Relaxed crystal structures

Mn2ZnAs2 (P-4m2), relaxed in r2SCAN+rVV10:
{"group": "P-4m2", "cell": {"a": 4.099, "c": 5.889}, "sites": [["Zn", "1d", 0, 0, 0.5], ["Mn", "1a", 0, 0, 0], ["Mn", "1b", 0.5, 0.5, 0], ["As", "2g", 0, 0.5, 0.2535]]}

Mn2SnAs2 (P-3m1), relaxed in r2SCAN+rVV10:
{"group": "P-3m1", "cell": {"a": 4.226, "c": 6.98}, "sites": [["Sn", "1a", 0, 0, 0], ["Mn", "2d", "1/3", "2/3", 0.3825], ["As", "2d", "1/3", "2/3", 0.7414]]}

Mn2PbAs2 (P-3m1), relaxed in r2SCAN+rVV10:
{"group": "P-3m1", "cell": {"a": 4.251, "c": 7.16}, "sites": [["Pb", "1a", 0, 0, 0], ["Mn", "2d", "1/3", "2/3", 0.3824], ["As", "2d", "1/3", "2/3", 0.732]]}

MgMn2Sb2 (P-3m1), relaxed in r2SCAN+rVV10:
{"group": "P-3m1", "cell": {"a": 4.39, "c": 7.124}, "sites": [["Mg", "1a", 0, 0, 0], ["Mn", "2d", "1/3", "2/3", 0.3791], ["Sb", "2d", "1/3", "2/3", 0.7653]]}
